Relaxed structures: NaSbO3/PbTi0.75Ge0.25O3 on NdGaO3(001)

Each layer is strained to the substrate's lattice, and an alloy is one ordered cell. In a superlattice, the layers' middles were held while the interfaces relaxed.

Bulk PbTi0.75Ge0.25O3, strained in its (001) plane, started from a⁻a⁻c⁻ tilts (PbTi0.75Ge0.25O3), relaxed in r2SCAN:
{"group": "P-1", "cell": {"a": 5.47, "b": 5.47, "c": 7.904, "alpha": 90.0, "beta": 90.0, "gamma": 90.0}, "sites": [["Ge", "1h", 0.5, 0.5, 0.5], ["O", "2i", 0.0001, 0.9998, 0.7488], ["O", "2i", 0.2305, 0.73, 0.0001], ["O", "2i", 0.2485, 0.2602, 0.5001], ["O", "2i", 0.2602, 0.7515, 0.4999], ["O", "2i", 0.27, 0.2305, 0.9999], ["O", "2i", 0.4999, 0.5003, 0.7447], ["Pb", "2i", 0, 0.5, 0.2526], ["Pb", "2i", 0.5, 0, 0.2526], ["Ti", "1a", 0, 0, 0], ["Ti", "1b", 0, 0, 0.5], ["Ti", "1e", 0.5, 0.5, 0]]}

A superlattice of the two layers (3 Ge, 11 Na, 72 O, 13 Pb, 11 Sb and 10 Ti atoms), relaxed in r2SCAN:
120
Lattice="5.47 0 0 0 5.47 0 0 -0.0005 46.749" pbc="T T T"
Sb 0.005 5.453 0.032
Ti 2.71 2.718 0.085
O 3.933 1.199 0.164
O 4.273 3.913 0.169
O 0.434 0.099 1.943
Na 5.453 2.59 1.863
O 2.373 2.797 1.915
Na 2.761 5.314 1.86
O 3.852 1.116 3.507
O 4.351 3.858 3.496
Sb 2.74 2.731 3.84
Sb 5.463 5.468 3.849
O 1.126 1.594 4.175
O 1.605 4.326 4.167
Na 2.692 0.194 5.738
Na 0.042 2.93 5.742
O 3.22 2.61 5.751
O 4.983 5.34 5.754
O 1.131 1.595 7.313
O 1.604 4.33 7.313
Sb 0 0 7.658
Sb 2.735 2.735 7.658
O 3.866 1.14 8.003
O 4.339 3.875 8.003
O 0.482 0.122 9.572
Na 5.429 2.538 9.572
O 2.253 2.857 9.572
Na 2.776 5.273 9.572
O 3.866 1.14 11.142
O 4.339 3.875 11.142
Sb 0 0 11.487
Sb 2.735 2.735 11.487
O 1.131 1.595 11.832
O 1.604 4.33 11.832
Na 2.694 0.197 13.401
O 3.217 2.613 13.401
Na 0.041 2.932 13.401
O 4.988 5.348 13.401
O 1.129 1.596 14.96
O 1.605 4.333 14.987
Sb 5.464 0.004 15.307
Sb 2.736 2.732 15.308
O 3.86 1.135 15.65
O 4.339 3.874 15.658
O 0.448 0.154 17.218
Na 5.442 2.557 17.228
O 2.273 2.814 17.218
Na 2.756 5.272 17.216
O 4.333 3.869 18.816
O 3.83 1.105 18.871
Sb 2.725 2.727 19.136
Sb 0 5.465 19.129
O 1.622 4.358 19.327
O 1.088 1.634 19.459
O 3.025 2.751 21.076
O 5.23 5.368 21.074
Pb 2.762 0.044 21.275
Na 0.019 2.812 21.294
O 1.285 1.419 22.954
O 1.357 4.112 23
Ti 0.064 0.036 23.066
Ti 2.806 2.77 23.089
O 4.021 1.313 23.167
O 4.085 4.089 23.195
O 0.047 0.005 25.043
Pb 0.085 2.782 25.032
Pb 2.856 0.033 25.083
O 2.616 2.705 25.088
Ti 0.053 0.018 27.004
O 4.072 1.393 26.978
Ge 2.748 2.742 27.008
O 1.353 4.048 27.04
O 4.046 4.097 26.966
O 1.392 1.376 27.056
O 2.752 2.735 28.934
Pb 2.793 0.008 28.955
Pb 0.017 2.754 28.952
O 5.429 5.46 28.966
Ti 0 0 30.94
O 3.992 1.26 30.94
O 1.261 1.477 30.94
Ti 2.735 2.735 30.94
O 4.209 3.992 30.94
O 1.478 4.209 30.94
O 0 0 32.925
Pb 2.735 0 32.936
Pb 0 2.735 32.937
O 2.735 2.735 32.958
Ti 0 0 34.892
O 1.425 1.358 34.892
O 4.112 1.424 34.892
Ge 2.735 2.735 34.892
O 1.358 4.045 34.892
O 4.045 4.112 34.892
Pb 2.735 0 36.848
Pb 0 2.735 36.848
O 2.735 2.735 36.826
O 0 0 36.859
O 1.272 1.491 38.815
Ti 2.724 2.695 38.848
O 1.468 4.227 38.814
Ti 0.003 5.429 38.818
O 4.028 1.32 38.858
O 4.181 4.053 38.857
O 0.063 0.027 40.821
Pb 0.001 2.68 40.829
Pb 2.726 5.412 40.828
O 2.671 2.771 40.85
O 4.111 1.419 42.695
O 4.069 4.116 42.695
Ti 5.456 5.466 42.734
O 1.4 1.389 42.825
Ge 2.74 2.736 42.8
O 1.382 4.088 42.826
Pb 2.719 0.017 44.704
O 2.882 2.742 44.687
Pb 5.448 2.744 44.706
O 5.314 5.465 44.775
O 1.219 1.52 46.542
O 1.54 4.247 46.549
